Relaxed structures from a DFT study of MeOH adsorbed on Si(100)-(2×1), with one Cl on each dimer atom

They can include metastable forms and reference structures, such as a clean host or a free molecule. Learned potentials proposed many of the starting structures, and made any amorphous part.

A slab (CCl8H20OSi56), relaxed in r2SCAN+rVV10 with the first 32 atoms held:
86
Lattice="10.8715 0 0 0 10.8715 0 0 0 28" pbc="T T F"
H 0.805 0.805 5.004
H 6.24 0.804 5
H 1.913 1.913 5.004
H 7.35 1.914 5
H 3.523 3.523 5.004
H 8.958 3.522 5
H 4.63 4.63 5.004
H 10.068 4.632 5
H 0.804 6.24 5
H 6.241 6.241 5.004
H 7.348 7.348 5.004
H 1.914 7.35 5
H 3.522 8.958 5
H 8.959 8.959 5.004
H 4.632 10.068 5
H 10.066 10.066 5.004
Si 0 0 5.927
Si 5.436 0 5.927
Si 2.718 2.718 5.927
Si 8.154 2.718 5.927
Si 0 5.436 5.927
Si 5.436 5.436 5.927
Si 2.718 8.154 5.927
Si 8.154 8.154 5.927
Si 4.077 1.359 7.286
Si 9.513 1.359 7.286
Si 1.359 4.077 7.286
Si 6.795 4.077 7.286
Si 4.077 6.795 7.286
Si 9.513 6.795 7.286
Si 1.359 9.513 7.286
Si 6.795 9.513 7.286
Si 8.132 0.022 8.643
Si 5.458 2.696 8.643
Si 10.85 2.74 8.643
Si 8.176 5.414 8.643
Si 2.697 5.457 8.643
Si 0.022 8.132 8.643
Si 5.415 8.175 8.643
Si 2.74 10.85 8.643
Si 1.359 1.359 9.922
Si 4.077 4.075 9.922
Si 6.795 6.795 9.923
Si 9.512 9.512 9.922
Si 6.795 1.359 10.078
Si 9.512 4.077 10.077
Si 1.359 6.794 10.077
Si 4.078 9.514 10.077
Si 10.87 0.001 11.243
Si 2.719 2.716 11.245
Si 5.437 5.434 11.244
Si 8.155 8.153 11.245
Si 5.436 0 11.475
Si 8.155 2.718 11.476
Si -0.001 5.436 11.474
Si 2.717 8.155 11.472
Si 9.58 1.293 12.727
Si 4.01 1.422 12.728
Si 1.422 4.008 12.723
Si 6.73 4.143 12.727
Si 4.144 6.732 12.72
Si 9.448 6.86 12.727
Si 6.862 9.448 12.725
Si 1.294 9.581 12.721
Si 2.216 0.498 13.945
Si 0.507 2.211 13.941
Si 4.933 3.22 13.938
Si 3.222 4.931 13.926
Si 7.65 5.941 13.941
Si 5.939 7.652 13.937
Si 10.372 8.658 13.938
Si 8.659 10.367 13.94
Cl 0.008 2.715 15.874
Cl 5.418 2.731 15.877
Cl 2.718 5.419 15.871
Cl 8.143 5.45 15.878
Cl 0.011 8.171 15.873
Cl 5.42 8.154 15.866
Cl 2.703 10.844 15.87
Cl 8.159 10.861 15.874
H 2.709 7.958 17.034
O 2.794 8.316 17.923
H 4.137 6.805 18.467
C 3.194 7.261 18.786
H 2.43 6.479 18.86
H 3.336 7.699 19.772

A slab (CCl8H20OSi56), relaxed in r2SCAN+rVV10 with the first 32 atoms held:
86
Lattice="10.8715 0 0 0 10.8715 0 0 0 28" pbc="T T F"
H 0.805 0.805 5.004
H 6.24 0.804 5
H 1.913 1.913 5.004
H 7.35 1.914 5
H 3.523 3.523 5.004
H 8.958 3.522 5
H 4.63 4.63 5.004
H 10.068 4.632 5
H 0.804 6.24 5
H 6.241 6.241 5.004
H 7.348 7.348 5.004
H 1.914 7.35 5
H 3.522 8.958 5
H 8.959 8.959 5.004
H 4.632 10.068 5
H 10.066 10.066 5.004
Si 0 0 5.927
Si 5.436 0 5.927
Si 2.718 2.718 5.927
Si 8.154 2.718 5.927
Si 0 5.436 5.927
Si 5.436 5.436 5.927
Si 2.718 8.154 5.927
Si 8.154 8.154 5.927
Si 4.077 1.359 7.286
Si 9.513 1.359 7.286
Si 1.359 4.077 7.286
Si 6.795 4.077 7.286
Si 4.077 6.795 7.286
Si 9.513 6.795 7.286
Si 1.359 9.513 7.286
Si 6.795 9.513 7.286
Si 8.132 0.022 8.643
Si 5.458 2.696 8.643
Si 10.85 2.74 8.643
Si 8.175 5.415 8.643
Si 2.696 5.458 8.643
Si 0.022 8.132 8.643
Si 5.414 8.176 8.643
Si 2.74 10.85 8.643
Si 1.36 1.359 9.922
Si 4.077 4.078 9.922
Si 6.795 6.796 9.922
Si 9.513 9.512 9.922
Si 6.794 1.358 10.077
Si 9.513 4.077 10.076
Si 1.36 6.795 10.077
Si 4.077 9.512 10.078
Si 0.002 -0.001 11.243
Si 2.72 2.717 11.244
Si 5.435 5.438 11.242
Si 8.154 8.154 11.245
Si 5.436 -0.001 11.475
Si 8.152 2.719 11.471
Si 0 5.437 11.473
Si 2.719 8.153 11.475
Si 9.575 1.291 12.72
Si 4.013 1.425 12.726
Si 1.427 4.013 12.723
Si 6.726 4.142 12.721
Si 4.143 6.728 12.726
Si 9.447 6.859 12.726
Si 6.86 9.446 12.726
Si 1.293 9.577 12.726
Si 2.216 0.503 13.938
Si 0.504 2.212 13.925
Si 4.936 3.219 13.943
Si 3.224 4.929 13.94
Si 7.65 5.936 13.936
Si 5.94 7.649 13.94
Si 10.367 8.657 13.939
Si 8.657 10.368 13.938
Cl 2.708 0.018 15.876
Cl 8.166 0.008 15.872
Cl 0.014 2.715 15.87
Cl 5.456 2.733 15.87
Cl 2.723 5.427 15.873
Cl 8.136 5.428 15.872
Cl 5.447 8.148 15.874
Cl 10.862 8.161 15.875
H 8.341 2.604 17.011
O 7.985 2.667 17.902
H 9.441 4.058 18.476
H 9.848 2.354 18.804
C 9.032 3.084 18.766
H 8.601 3.174 19.762

A slab (CCl8H20OSi56), relaxed in r2SCAN+rVV10 with the first 32 atoms held:
86
Lattice="10.8715 0 0 0 10.8715 0 0 0 28" pbc="T T F"
H 0.805 0.805 5.004
H 6.24 0.804 5
H 1.913 1.913 5.004
H 7.35 1.914 5
H 3.523 3.523 5.004
H 8.958 3.522 5
H 4.63 4.63 5.004
H 10.068 4.632 5
H 0.804 6.24 5
H 6.241 6.241 5.004
H 7.348 7.348 5.004
H 1.914 7.35 5
H 3.522 8.958 5
H 8.959 8.959 5.004
H 4.632 10.068 5
H 10.066 10.066 5.004
Si 0 0 5.927
Si 5.436 0 5.927
Si 2.718 2.718 5.927
Si 8.154 2.718 5.927
Si 0 5.436 5.927
Si 5.436 5.436 5.927
Si 2.718 8.154 5.927
Si 8.154 8.154 5.927
Si 4.077 1.359 7.286
Si 9.513 1.359 7.286
Si 1.359 4.077 7.286
Si 6.795 4.077 7.286
Si 4.077 6.795 7.286
Si 9.513 6.795 7.286
Si 1.359 9.513 7.286
Si 6.795 9.513 7.286
Si 8.132 0.022 8.643
Si 5.458 2.696 8.643
Si 10.85 2.74 8.643
Si 8.176 5.414 8.643
Si 2.696 5.458 8.642
Si 0.022 8.133 8.643
Si 5.414 8.176 8.643
Si 2.74 10.85 8.643
Si 1.359 1.359 9.923
Si 4.077 4.077 9.922
Si 6.795 6.796 9.922
Si 9.513 9.513 9.923
Si 6.795 1.359 10.077
Si 9.513 4.077 10.076
Si 1.36 6.795 10.077
Si 4.077 9.513 10.077
Si 0 0 11.245
Si 2.718 2.719 11.245
Si 5.436 5.437 11.242
Si 8.153 8.155 11.245
Si 8.155 2.717 11.473
Si 0 5.437 11.473
Si 2.718 8.155 11.473
Si 5.438 10.87 11.474
Si 9.578 1.293 12.726
Si 4.011 1.422 12.724
Si 1.422 4.011 12.725
Si 6.733 4.145 12.721
Si 4.146 6.733 12.723
Si 9.447 6.861 12.724
Si 6.86 9.446 12.728
Si 1.293 9.578 12.726
Si 2.215 0.503 13.94
Si 0.504 2.214 13.94
Si 4.931 3.225 13.926
Si 3.222 4.934 13.929
Si 7.651 5.94 13.937
Si 5.939 7.65 13.945
Si 10.368 8.657 13.94
Si 8.657 10.368 13.94
Cl 2.717 0.007 15.873
Cl 0.01 2.714 15.875
Cl 5.419 2.744 15.876
Cl 2.746 5.419 15.877
Cl 8.148 5.437 15.868
Cl 5.443 8.122 15.879
Cl 10.869 8.156 15.872
Cl 8.156 10.868 15.873
H 5.039 5.064 17.351
O 5.385 5.48 18.146
H 6.966 4.12 18.321
C 6.1 4.498 18.877
H 5.466 3.651 19.16
H 6.458 4.979 19.786
